Relaxed surfaces of Sm2HfN3 (P21/m)

Miller indices refer to the conventional cell with roughly a = 6.0 Å, b = 3.4 Å, c = 8.4 Å, beta = 90.8°. A slab's termination, or an adsorbate's site, needn't be the most stable one. Unless it was free, the lattice is the bulk crystal's, which may come from another functional.

A (101) slab (4 Hf, 12 N and 8 Sm atoms), relaxed in RPBE:
24
Lattice="3.4403 0 0 0 10.4872 0 0 0 23.0748" pbc="T T F"
Sm 2.58 0.858 7.869
N 0.86 2.785 7.878
N 0.86 5.866 7.875
Sm 2.58 7.769 7.904
N 0.86 9.545 8.031
Hf 2.58 4.327 8.076
N 2.58 0.628 10.22
N 2.58 4.34 10.153
Sm 0.86 2.544 10.34
Hf 0.86 9.557 10.257
Sm 0.86 6.147 10.357
N 2.58 8.006 10.356
Sm 2.58 0.792 12.718
Sm 2.58 4.395 12.734
N 0.86 9.42 12.719
Hf 2.58 7.869 12.818
N 0.86 2.599 12.922
N 0.86 6.311 12.855
Hf 0.86 2.612 14.999
N 2.58 7.881 15.044
N 2.58 1.073 15.2
N 2.58 4.154 15.196
Sm 0.86 6.081 15.206
Sm 0.86 9.657 15.171

A (101) slab with N added as an adsorbate (8 Hf, 25 N and 16 Sm atoms), relaxed in RPBE with the first 24 atoms held:
49
Lattice="6.8806 0 0 0 10.4872 0 0 0 23.0748" pbc="T T F"
Sm 2.58 0.858 6.619
Sm 6.021 0.858 6.619
N 0.86 2.785 6.628
N 4.3 2.785 6.628
N 0.86 5.866 6.625
N 4.3 5.866 6.625
Sm 2.58 7.769 6.654
Sm 6.021 7.769 6.654
Hf 2.58 4.327 6.826
Hf 6.021 4.327 6.826
N 0.86 9.545 6.781
N 4.3 9.545 6.781
N 2.58 4.34 8.903
N 6.021 4.34 8.903
N 2.58 0.628 8.97
N 6.021 0.628 8.97
Hf 0.86 9.557 9.007
Hf 4.3 9.557 9.007
Sm 0.86 2.544 9.09
Sm 4.3 2.544 9.09
Sm 0.86 6.147 9.107
Sm 4.3 6.147 9.107
N 2.58 8.006 9.106
N 6.021 8.006 9.106
N 0.854 9.419 11.443
N 4.306 9.419 11.443
Sm 2.58 0.791 11.479
Sm 6.021 0.771 11.499
Sm 2.58 4.383 11.491
Sm 6.021 4.396 11.508
N 0.84 6.296 11.592
N 4.32 6.296 11.592
Hf 2.58 7.883 11.568
Hf 6.021 7.858 11.589
N 0.857 2.594 11.693
N 4.304 2.594 11.693
N 2.58 7.88 13.594
Hf 0.868 2.611 13.764
Hf 4.292 2.611 13.764
N 6.021 7.888 13.766
N 2.58 1.072 13.95
N 2.58 4.148 13.949
N 6.021 1.043 13.974
N 6.021 4.178 13.965
Sm 0.875 6.091 14.034
Sm 4.285 6.091 14.034
Sm 0.88 9.64 14.04
Sm 4.281 9.64 14.04
N 2.58 7.911 14.99

A (11-2) slab (6 Hf, 18 N and 12 Sm atoms), relaxed in RPBE:
36
Lattice="6.9608 0 0 3.4748 10.3618 0 0 0 20.6584" pbc="T T F"
N 5.062 3.242 7.822
N 5.383 7.088 7.837
N 4.981 0.011 7.906
Sm 6.958 1.716 7.897
Sm 3.496 5.065 7.855
Sm 6.991 5.291 7.874
N 8.562 7.097 7.87
Sm 3.504 8.652 7.859
N 1.931 0.015 8.083
N 1.85 3.301 8.055
Hf 6.967 8.682 8.14
Hf 3.483 1.643 8.151
N 3.361 1.712 10.286
Sm 5.248 3.433 10.285
Hf 1.804 3.456 10.292
N 3.404 5.037 10.314
Sm 5.224 6.876 10.322
Sm 8.772 6.911 10.337
N 3.631 8.75 10.344
N 6.895 8.718 10.29
N 7.16 1.712 10.372
N 7.101 5.069 10.369
Hf 5.231 10.33 10.366
Sm 8.748 10.354 10.374
Hf 7.038 1.782 12.507
Hf 7.028 5.105 12.519
N 1.711 0.124 12.604
N 1.629 3.41 12.576
N 5.459 0.183 12.836
Sm 3.562 1.708 12.761
N 5.54 3.414 12.752
Sm 3.531 5.135 12.799
N 5.433 6.69 12.788
N 8.612 6.698 12.822
Sm 7.005 8.496 12.785
Sm 3.539 8.721 12.803

A (11-2) slab with N added as an adsorbate (6 Hf, 19 N and 12 Sm atoms), relaxed in RPBE with the first 22 atoms held:
37
Lattice="6.9608 0 0 3.4748 10.3618 0 0 0 20.6584" pbc="T T F"
Sm 6.958 1.716 6.647
N 5.062 3.242 6.572
Sm 3.496 5.065 6.605
Sm 6.991 5.291 6.624
N 5.383 7.088 6.587
N 8.562 7.097 6.62
Sm 3.504 8.652 6.609
N 4.981 0.011 6.656
N 1.931 0.015 6.833
N 1.85 3.301 6.805
Hf 3.483 1.643 6.901
Hf 6.967 8.682 6.89
N 3.361 1.712 9.036
Sm 5.248 3.433 9.035
Hf 1.804 3.456 9.042
N 6.895 8.718 9.04
N 3.404 5.037 9.064
Sm 5.224 6.876 9.072
Sm 8.772 6.911 9.087
N 3.631 8.75 9.094
Hf 5.231 10.33 9.116
Sm 8.748 10.354 9.124
N 7.149 1.72 9.113
N 7.1 5.07 9.127
N 1.74 0.073 11.154
N 1.631 3.42 11.308
Hf 7.026 5.104 11.269
Hf 7.05 1.793 11.353
N 5.424 0.183 11.53
N 5.547 3.387 11.533
Sm 3.526 5.144 11.536
N 5.434 6.701 11.55
Sm 3.55 1.7 11.625
N 8.613 6.735 11.591
Sm 6.99 8.482 11.606
Sm 3.536 8.738 11.641
N 1.582 0.323 12.526
